Relaxed structures from a DFT study of Si on Ru's site in a stack of amorphous HfO2 between Ru(0001) electrodes

They can include metastable forms and reference structures, such as a clean host or a free molecule. Learned potentials proposed many of the starting structures, and made any amorphous part.

A periodic cell (Hf43O86Ru74Si), relaxed in r2SCAN:
204
Lattice="9.7515 0 0 0.3751 9.7442 0 0.8912 0.2495 27.3937" pbc="T T T"
Ru 9.466 0.316 0.04
Ru 2.314 0.956 0.048
Ru 7.568 2.277 0.043
Ru 5.753 4.163 0.015
Ru 9.075 7.395 0.028
Ru 1.93 8.118 0.015
Ru 0.402 2.824 0.117
Ru 8.308 4.798 0.062
Ru 6.441 1.136 2.039
Ru 4.57 3.094 2.04
Ru 2.702 5.062 1.999
Ru 5.319 5.718 2.001
Ru 7.935 6.337 2.047
Ru 0.825 6.982 2.033
Ru 3.457 7.637 2.009
Ru 6.091 8.292 1.998
Ru 3.83 0.488 2.052
Ru 9.07 1.781 2.125
Ru 1.944 2.437 2.148
Ru 7.207 3.726 2.13
Ru 9.834 4.396 2.115
Ru 8.684 8.936 2.067
Ru 1.58 9.586 2.067
Ru 9.432 0.256 4.214
Ru 2.347 0.911 4.204
Ru 4.958 1.561 4.19
Ru 7.573 2.205 4.221
Ru 0.444 2.874 4.228
Ru 3.066 3.581 4.191
Ru 5.694 4.216 4.17
Ru 8.332 4.836 4.215
Ru 1.235 5.49 4.188
Ru 3.826 6.125 4.162
Ru 6.445 6.781 4.196
Ru 9.077 7.437 4.191
Ru 1.953 8.072 4.219
Ru 4.589 8.728 4.174
Ru 7.201 9.363 4.211
Ru 1.955 2.436 6.316
Ru 4.575 3.102 6.273
Ru 7.174 3.728 6.314
Ru 9.832 4.402 6.348
Ru 7.964 6.321 6.35
Ru 0.814 6.987 6.35
Ru 3.468 7.63 6.308
Ru 3.815 0.468 6.351
Ru 6.449 1.133 6.357
Ru 9.081 1.768 6.382
Ru 2.707 5.065 6.37
Ru 5.318 5.702 6.374
Ru 6.036 8.295 6.378
Ru 8.688 8.937 6.404
Ru 1.551 9.608 6.351
Si 1.963 8.103 8.241
Ru 3.141 3.512 8.306
Ru 4.954 1.651 8.36
Ru 7.532 2.225 8.382
Ru 0.524 2.874 8.378
Ru 5.646 4.177 8.369
Ru 8.322 4.736 8.369
Ru 6.524 6.784 8.424
Ru 9.042 7.361 8.429
Ru 9.419 0.223 8.523
Ru 2.342 0.986 8.465
Ru 1.206 5.476 8.488
Ru 3.831 6.102 8.544
Ru 4.507 8.737 8.458
Ru 7.082 9.44 8.454
O 1.617 2.103 10.158
O 8.753 3.505 10.257
O 7.638 7.089 10.32
O 6.484 0.284 10.546
O 1.251 5.283 10.633
O 9.22 0.182 10.804
O 3.697 5.896 10.786
Hf 2.131 7.273 10.949
Hf 8.895 5.501 10.971
Hf 2.758 3.759 11.123
Hf 5.672 6.282 11.092
Hf 4.511 0.212 11.18
Hf 9.668 2.066 11.288
Hf 8.121 8.737 11.543
O 4.088 2.157 11.578
O 6.991 4.899 11.621
O 9.912 7.368 11.634
O 2.996 9.021 11.67
O 5.832 8.153 11.856
O 1.218 3.226 12.308
O 3.519 4.23 12.92
O 9.187 4.919 12.956
O 2.247 6.944 13.054
O 7.981 7.094 13.134
O 5.358 6.046 13.178
O 4.48 0.313 13.332
O 9.157 1.786 13.33
O 7.616 9.514 13.396
Hf 4.378 2.463 13.725
O 6.247 3.085 13.705
Hf 7.215 4.79 13.717
Hf 10.025 6.665 13.746
Hf 2.841 9.314 13.769
O 2.257 1.57 13.899
Hf 6.197 7.945 13.933
Hf 0.824 2.968 14.345
Hf 3.576 5.847 14.292
O 10.468 8.755 14.362
O 1.482 5.018 14.579
O 4.235 7.922 14.574
Hf 8.39 0.619 14.829
O 6.762 6.184 15.182
O 8.626 3.915 15.256
O 4.244 4.236 15.287
O 4.376 1.628 15.689
O 9.555 6.63 15.788
O 6.426 8.68 15.875
O 2.688 9.478 15.864
O 9.882 1.569 15.967
O 7.291 1.563 16.208
O 2.587 6.773 16.15
O 1.929 3.144 16.258
Hf 1.128 8.351 16.521
O 8.854 8.949 16.466
Hf 4.658 9.495 16.477
Hf 1.33 5.138 16.663
Hf 7.602 7.091 16.752
Hf 4.029 3.185 16.962
Hf 7.956 3.391 17.053
O 5.938 3.595 17.698
O 5.335 6.533 17.669
Hf 0.998 1.947 17.825
O 3.076 4.809 17.83
O 9.928 3.953 17.934
O 7.858 5.381 17.853
Hf 7.465 0.296 17.951
O 5.5 0.682 17.983
O 1.011 6.696 18.068
O 3.874 8.793 18.153
O 1.066 9.633 18.166
O 3.02 1.819 18.256
Hf 3.352 6.828 18.363
O 8.513 1.981 18.48
O 7.494 8.125 18.512
Hf 6.021 5.22 18.989
Hf 4.335 0.798 19.657
Hf 9.604 5.523 19.698
O 4.308 6.056 20.038
O 2.441 7.584 20.037
O 8.631 9.769 20.064
O 7.354 6.158 20.227
Hf 1.034 9.023 20.203
O 1.558 4.837 20.301
O 10.416 1.589 20.398
O 8.476 3.959 20.371
O 9.521 7.445 20.446
O 5.549 8.766 20.405
O 6.155 1.462 20.625
O 5.637 4.085 20.654
Hf 7.472 8.124 20.7
Hf 8.347 2.012 20.811
O 3.209 9.742 20.787
O 3.61 2.48 20.875
Hf 3.229 4.566 21.296
Hf 4.026 7.787 21.38
Hf 7.041 5.041 21.978
Hf 2.016 1.454 22.067
Hf 5.332 2.438 22.226
O 5.905 6.863 22.177
O 1.237 9.296 22.214
O 2.958 6.25 22.419
O 7.32 3.041 22.455
O 8.893 5.684 22.485
O 8.889 1.3 22.746
O 2.02 3.454 22.7
O 7.721 8.602 22.739
O 4.764 4.255 22.927
O 3.979 1.165 22.994
O 4.078 8.35 23.363
Hf 9.441 9.123 23.573
O 6.953 5.34 24.093
O 10.382 7.415 24.085
Hf 6.181 7.471 24.129
O 1.72 1.286 24.157
Hf 2.651 6.909 24.298
Hf 7.994 2.236 24.369
O 5.989 2.366 24.42
Hf 9.132 5.8 24.429
O 9.363 3.688 24.475
Hf 3.549 0.247 24.748
Hf 1.647 3.261 24.715
Hf 5.333 4.296 24.946
O 4.599 6.305 25.04
O 1.605 5.34 25.065
O 8.465 0.433 25.184
O 7.937 7.373 25.181
O 3.559 3.479 25.31
O 5.686 9.1 25.25
O 2.633 8.591 25.403
Ru 2.008 5.668 27.325
Ru 4.71 6.353 27.284
Ru 7.427 7.017 27.283
Ru 5.503 9.009 27.335
Ru 8.153 9.687 27.329
Ru 5.862 1.866 27.362
Ru 3.884 3.729 27.39
